Relaxed crystal structures

CaV4O6 (Cmcm), relaxed in r2SCAN:
{"group": "Cmcm", "cell": {"a": 3.03, "b": 9.818, "c": 15.266}, "sites": [["Ca", "4c", 0, 0.1572, 0.25], ["V", "8f", 0, 0.0929, 0.6338], ["V", "8f", 0, 0.358, 0.5422], ["O", "4a", 0, 0, 0], ["O", "4c", 0, 0.8333, 0.25], ["O", "8f", 0, 0.2733, 0.0834], ["O", "8f", 0, 0.4562, 0.6551]]}

CaMg2Sc2O6 (Cmcm), relaxed in r2SCAN:
{"group": "Cmcm", "cell": {"a": 3.065, "b": 10.123, "c": 15.582}, "sites": [["Ca", "4c", 0, 0.1548, 0.25], ["Sc", "8f", 0, 0.0965, 0.6317], ["Mg", "8f", 0, 0.3647, 0.5429], ["O", "4a", 0, 0, 0], ["O", "4c", 0, 0.8211, 0.25], ["O", "8f", 0, 0.2761, 0.079], ["O", "8f", 0, 0.462, 0.6556]]}

Ca2CrNbO6 (P21/c), relaxed in r2SCAN:
{"group": "P2_1/c", "cell": {"a": 5.4, "b": 5.513, "c": 9.384, "beta": 124.93}, "sites": [["Ca", "4e", 0.2383, 0.0459, 0.7486], ["Cr", "2a", 0, 0, 0], ["Nb", "2d", 0.5, 0, 0.5], ["O", "4e", 0.1637, 0.2075, 0.4577], ["O", "4e", 0.2492, 0.7083, 0.4556], ["O", "4e", 0.3328, 0.0228, 0.2497]]}

CaCoGe2O6 (C2/c), relaxed in r2SCAN:
{"group": "C2/c", "cell": {"a": 10.154, "b": 8.917, "c": 5.442, "beta": 104.93}, "sites": [["Ca", "4e", 0, 0.1966, 0.25], ["Co", "4e", 0, 0.5911, 0.25], ["Ge", "8f", 0.2156, 0.0987, 0.7725], ["O", "8f", 0.1086, 0.4076, 0.1355], ["O", "8f", 0.1366, 0.2641, 0.656], ["O", "8f", 0.1411, 0.0294, 0.0152]]}

CaCoGe2O6 (C2/c), relaxed in HSE06:
{"group": "C2/c", "cell": {"a": 10.173, "b": 8.998, "c": 5.459, "beta": 105.24}, "sites": [["Ca", "4e", 0, 0.1998, 0.25], ["Co", "4e", 0, 0.5915, 0.25], ["Ge", "8f", 0.2148, 0.0975, 0.7732], ["O", "8f", 0.1096, 0.4081, 0.1358], ["O", "8f", 0.1358, 0.2609, 0.6576], ["O", "8f", 0.1423, 0.0288, 0.0158]]}
